Relaxed structures: Pd(001) on Ta2O5(110) (B-type pentoxide structure)

The metal film is strained to fit the substrate, and the learned potential PET-MAD placed it. DFT then relaxed the substrate's upper half and the film's two nearest planes, with the rest of the film rigid.

The substrate's slab alone (40 O and 16 Ta atoms), relaxed in r2SCAN+rVV10:
56
Lattice="3.9437 6.6522 0 -7.0807 6.6522 0 0 0 27.3377" pbc="T T F"
O -0.274 4.627 5.5
O -1.843 11.279 5.5
O 0.276 0.993 5.628
O -1.292 7.646 5.628
Ta 0.214 2.833 6.097
Ta -1.355 9.485 6.097
O -4.357 7.229 6.55
O 1.156 7.229 6.55
Ta -6.005 6.116 6.748
Ta -0.492 6.116 6.748
O -5.182 9.727 6.663
O 0.33 9.727 6.663
O -0.954 2.713 7.479
O -2.522 9.365 7.479
O -2.007 5.5 7.644
O -3.576 12.152 7.644
Ta -4.186 8.483 7.968
Ta 1.326 8.483 7.968
O -4.816 5.204 8.106
O 0.696 5.204 8.106
O -5.989 7.617 8.439
O -0.476 7.617 8.439
O -3.198 7.279 9.082
O 2.314 7.279 9.082
O -2.947 3.295 9.241
Ta -3.31 5.169 9.203
Ta 2.202 5.169 9.203
O -4.515 9.947 9.241
Ta 0.146 1.119 10.227
O -0.124 2.958 10.177
O -1.505 5.627 10.222
Ta -1.423 7.771 10.227
O -1.692 9.61 10.177
O -3.074 12.279 10.222
O -4.231 5.306 10.94
O 1.281 5.306 10.94
O -5.398 7.715 11.292
O 0.114 7.715 11.292
Ta -0.528 4.467 11.387
Ta -2.097 11.119 11.387
O -2.689 7.407 11.743
O 2.823 7.407 11.743
O -2.182 3.564 11.882
O -3.75 10.216 11.882
Ta -4.228 6.796 12.632
Ta 1.285 6.796 12.632
O 0.467 3.209 12.716
O -1.101 9.861 12.716
O -5.882 5.695 12.822
O -0.37 5.695 12.822
Ta -3.355 3.432 13.263
Ta -4.924 10.085 13.263
O -3.425 5.272 13.744
O 2.087 5.272 13.744
O -4.438 8.29 13.87
O 1.074 8.29 13.87

The strained film alone (40 Pd atoms), relaxed in r2SCAN+rVV10:
40
Lattice="3.9437 6.6522 0 -7.0807 6.6522 0 0 0 27.3377" pbc="T T F"
Pd 0.238 2.499 16.036
Pd -2.989 4.495 16.036
Pd -0.389 5.16 16.036
Pd 2.21 5.826 16.036
Pd -6.215 6.491 16.036
Pd -3.616 7.156 16.036
Pd -1.017 7.821 16.036
Pd 1.582 8.486 16.036
Pd -4.244 9.817 16.036
Pd -1.644 10.482 16.036
Pd -0.747 0.837 18.008
Pd -1.375 3.498 18.008
Pd 1.224 4.163 18.008
Pd -4.601 5.494 18.008
Pd -2.002 6.159 18.008
Pd 0.597 6.824 18.008
Pd -5.229 8.154 18.008
Pd -2.63 8.82 18.008
Pd -0.03 9.485 18.008
Pd -3.257 11.481 18.008
Pd 0.24 2.501 19.99
Pd -2.987 4.497 19.99
Pd -0.387 5.162 19.99
Pd 2.212 5.828 19.99
Pd -6.213 6.493 19.99
Pd -3.614 7.158 19.99
Pd -1.015 7.823 19.99
Pd 1.584 8.488 19.99
Pd -4.242 9.819 19.99
Pd -1.642 10.484 19.99
Pd -0.746 0.838 21.936
Pd -1.373 3.499 21.936
Pd 1.226 4.164 21.936
Pd -4.6 5.495 21.936
Pd -2.001 6.16 21.936
Pd 0.598 6.825 21.936
Pd -5.228 8.156 21.936
Pd -2.628 8.821 21.936
Pd -0.029 9.486 21.936
Pd -3.256 11.482 21.936
